Relaxed structures: Pm-3m BaMoO3(100) on Fm-3m Al(100)

1 cell of BaMoO3(100) on 2 of Al(100), with [001] along [001]; the film is strained by −1.3% and −1.3% in the plane and +1.2% along its normal. The learned potential PET-MAD placed the film on the substrate, for up to three pairs of terminations. DFT then relaxed up to 6 Å on each side of the interface, with the rest of the substrate held and the rest of the film rigid, and the same atoms of each slab alone.

The strained slab of Pm-3m BaMoO3(100) alone (3 Ba, 3 Mo and 9 O atoms), relaxed in r2SCAN+rVV10:
15
Lattice="2.8127 2.8127 0 -2.8127 2.8127 0 0 0 24" pbc="T T F"
O 0.001 0.003 6.893
O 0.001 2.816 6.893
Mo -1.405 1.41 6.966
Ba 1.407 1.41 8.832
O -1.405 1.41 8.944
O 0.001 0.003 10.977
Mo -1.405 1.41 10.984
O 0.001 2.816 10.977
O -1.404 1.411 13.001
Ba 1.406 1.409 13.006
O 0.002 0.003 15.074
Mo -1.405 1.409 15.055
O 0.001 2.815 15.076
Ba 1.41 1.411 17.03
O -1.406 1.407 17.09

The interface (12 Al, 3 Ba, 3 Mo and 9 O atoms), relaxed in r2SCAN+rVV10:
27
Lattice="2.8127 2.8127 0 -2.8127 2.8127 0 0 0 38.4" pbc="T T F"
Al -1.409 4.216 7.388
Al 1.404 4.216 7.388
Al -0.002 2.811 9.417
Al 2.81 2.811 9.417
Al 1.406 1.406 11.431
Al 1.406 4.219 11.431
Al -2.812 2.813 13.505
Al 0.001 2.813 13.505
Al -1.405 1.407 15.5
Al -1.405 4.22 15.495
Al -2.811 2.814 17.488
Al 0.002 2.814 17.487
Ba -1.4 4.221 20.722
O -1.399 1.408 21.005
Mo -1.399 1.408 22.922
O -2.805 2.814 22.951
O 0.007 2.814 22.951
O -1.399 1.408 25.022
Ba -1.399 4.22 24.951
Mo -1.399 1.407 27.009
O -2.804 2.815 27.028
O 0.008 2.814 27.029
O -1.398 1.405 29.066
Ba -1.4 4.22 29.115
Mo -1.397 1.408 31.014
O -2.805 2.815 31.1
O 0.007 2.812 31.099

The strained slab of Pm-3m BaMoO3(100) alone (3 Ba, 3 Mo and 9 O atoms), relaxed in r2SCAN+rVV10:
15
Lattice="2.8127 2.8127 0 -2.8127 2.8127 0 0 0 24" pbc="T T F"
O -1.396 1.408 6.829
Ba -1.396 4.221 6.873
Mo -1.397 1.408 8.869
O -2.803 2.815 8.88
O 0.01 2.814 8.88
O -1.397 1.408 10.996
Ba -1.396 4.221 10.95
Mo -1.397 1.408 12.999
O -2.802 2.816 13.017
O 0.01 2.814 13.018
O -1.396 1.405 15.056
Ba -1.398 4.221 15.104
Mo -1.395 1.409 17.003
O -2.803 2.816 17.09
O 0.009 2.813 17.088
